Relaxed structures from a DFT study of C on As's site in BAs (F-43m)

They can include metastable forms, forms that only their symmetry keeps from distorting, and reference structures, such as a clean host or a free molecule. Many lattices were held, and may come from another functional. Learned potentials proposed many of the starting structures, and made any amorphous part.

A supercell with the defect (107 As, 108 B and 1 C atoms, charge -1), relaxed in r2SCAN:
216
Lattice="0 14.3535 0 -14.3535 0 0 0 0 14.3535" pbc="T T T"
B -11.964 2.395 -0.001
B -7.168 2.401 0.002
B -2.389 2.397 0.002
B -9.571 4.788 -0.001
B -4.749 4.82 0.007
B -7.172 7.18 0.002
B -9.573 9.566 0.002
B -11.996 11.926 0.007
B -7.174 11.958 -0.001
B -9.577 14.346 0.002
B -0.003 14.35 0.002
B -4.781 14.352 -0.001
B -2.19 7.379 0.201
B -0.202 9.368 0.201
As -13.16 1.196 1.196
As -8.373 1.196 1.196
As -3.586 1.196 1.196
As -10.784 3.607 1.195
As -5.962 3.607 1.197
As -1.196 3.6 1.196
As -13.215 6.038 1.189
As -8.373 5.983 1.196
As -3.531 6.038 1.203
As -10.777 8.373 1.196
As -5.969 8.373 1.196
C -1.198 8.371 1.198
As -13.215 10.707 1.204
As -3.53 10.707 1.189
As -8.373 10.763 1.196
As -10.784 13.139 1.197
As -5.962 13.139 1.195
As -1.196 13.146 1.196
B -0.201 7.379 2.19
B -2.19 9.368 2.19
B -9.577 2.401 2.39
B -4.781 2.395 2.392
B -0.002 2.397 2.389
B -11.996 4.82 2.385
B -7.174 4.788 2.392
B -2.396 4.794 2.396
B -9.573 7.18 2.389
B -4.775 7.173 2.396
B -11.969 9.574 2.396
B -7.172 9.567 2.389
B -4.749 11.926 2.384
B -14.349 11.953 2.396
B -9.571 11.958 2.392
B -7.168 14.346 2.39
B -2.389 14.35 2.389
B -11.964 14.352 2.392
As -1.203 6.038 3.531
As -13.215 8.38 3.531
As -3.531 8.366 3.531
As -1.189 10.707 3.531
As -10.768 1.198 3.585
As -5.977 1.195 3.585
As -1.196 1.196 3.586
As -13.164 3.602 3.581
As -8.374 3.592 3.585
As -3.586 3.593 3.586
As -10.779 5.988 3.581
As -5.976 5.984 3.585
As -8.373 8.373 3.586
As -10.769 10.763 3.586
As -5.967 10.758 3.581
As -3.581 13.143 3.581
As -13.16 13.153 3.586
As -8.371 13.154 3.585
B -0.007 4.82 4.749
B -11.996 7.184 4.749
B -4.749 9.562 4.749
B -2.385 11.926 4.749
B -9.568 0.001 4.782
B -11.966 2.398 4.779
B -7.176 2.393 4.782
B -2.392 2.395 4.781
B -9.574 4.79 4.779
B -4.784 4.785 4.784
B -7.174 7.177 4.781
B -2.396 7.173 4.775
B -14.349 9.574 4.775
B -9.571 9.57 4.781
B -11.961 11.961 4.784
B -7.17 11.956 4.779
B -4.779 14.348 4.779
B 0.001 14.352 4.781
As -13.161 1.198 5.978
As -8.373 1.196 5.979
As -3.585 1.195 5.977
As -10.768 3.591 5.978
As -5.98 3.589 5.98
As -1.197 3.607 5.962
As -13.164 5.988 5.967
As -8.374 5.984 5.977
As -3.586 5.983 5.976
As -10.784 8.374 5.962
As -5.962 8.372 5.962
As -1.196 8.373 5.969
As -13.16 10.763 5.977
As -8.371 10.762 5.978
As -3.581 10.758 5.967
As -1.195 13.139 5.962
As -10.766 13.156 5.98
As -5.978 13.155 5.978
B -11.963 0 7.177
B -7.175 -0.001 7.175
B -9.57 2.394 7.175
B -4.782 2.393 7.176
B -0.002 2.401 7.168
B -11.966 4.79 7.17
B -7.176 4.787 7.176
B -2.392 4.788 7.174
B -9.577 7.179 7.168
B -4.781 7.177 7.174
B -0.003 7.18 7.172
B -11.964 9.57 7.174
B -7.168 9.567 7.168
B -2.389 9.566 7.172
B -9.568 11.96 7.177
B -4.779 11.956 7.17
B 0.001 11.958 7.174
B -2.39 14.346 7.168
As -10.766 1.196 8.373
As -5.979 1.196 8.373
As -1.196 1.196 8.373
As -13.16 3.591 8.371
As -8.373 3.59 8.373
As -3.585 3.591 8.374
As -10.768 5.984 8.371
As -5.977 5.984 8.374
As -1.196 5.983 8.373
As -13.16 8.373 8.373
As -8.373 8.373 8.373
As -3.586 8.373 8.373
As -10.768 10.762 8.375
As -5.978 10.762 8.371
As -1.196 10.763 8.373
As -13.161 13.154 8.375
As -8.373 13.156 8.373
As -3.586 13.154 8.371
B -9.57 -0.001 9.57
B -4.782 0.001 9.568
B -11.963 2.392 9.568
B -7.175 2.394 9.57
B -2.39 2.401 9.577
B -9.568 4.787 9.568
B -4.779 4.79 9.574
B 0.001 4.788 9.571
B -11.964 7.177 9.571
B -7.168 7.179 9.577
B -2.389 7.18 9.573
B -9.577 9.567 9.577
B -4.781 9.57 9.571
B -0.003 9.566 9.573
B -11.966 11.956 9.575
B -7.177 11.96 9.568
B -2.392 11.958 9.571
B -0.002 14.346 9.577
As -13.161 1.194 10.768
As -8.373 1.196 10.766
As -3.585 1.198 10.768
As -10.766 3.589 10.766
As -5.978 3.591 10.768
As -1.195 3.607 10.784
As -13.16 5.983 10.769
As -8.371 5.984 10.768
As -3.581 5.988 10.779
As -10.784 8.371 10.784
As -5.962 8.374 10.784
As -1.196 8.373 10.777
As -13.165 10.758 10.779
As -8.375 10.762 10.768
As -3.586 10.763 10.769
As -1.198 13.139 10.784
As -10.768 13.154 10.768
As -5.98 13.157 10.766
B -7.177 0 11.963
B -9.568 2.392 11.963
B -4.779 2.399 11.966
B 0.001 2.395 11.964
B -11.961 4.785 11.961
B -7.17 4.79 11.966
B -2.385 4.821 11.996
B -14.349 7.173 11.969
B -9.571 7.177 11.964
B -4.749 7.184 11.996
B -11.996 9.561 11.996
B -7.174 9.57 11.964
B -2.396 9.574 11.969
B -0.008 11.926 11.996
B -9.575 11.956 11.966
B -4.784 11.962 11.961
B -11.966 14.348 11.966
B -2.392 14.352 11.964
As -10.768 1.194 13.16
As -5.978 1.198 13.16
As -1.196 1.196 13.16
As -13.16 3.592 13.16
As -8.371 3.591 13.16
As -3.581 3.602 13.164
As -10.769 5.983 13.16
As -5.967 5.988 13.164
As -1.189 6.039 13.215
As -13.215 8.365 13.215
As -8.373 8.373 13.16
As -3.531 8.38 13.215
As -1.204 10.707 13.215
As -10.779 10.758 13.165
As -5.976 10.763 13.16
As -13.165 13.143 13.164
As -8.375 13.154 13.16
As -3.586 13.153 13.16
B -14.349 4.794 14.349
B -11.969 7.172 14.349
B -4.775 9.574 14.348
B -2.396 11.953 14.349
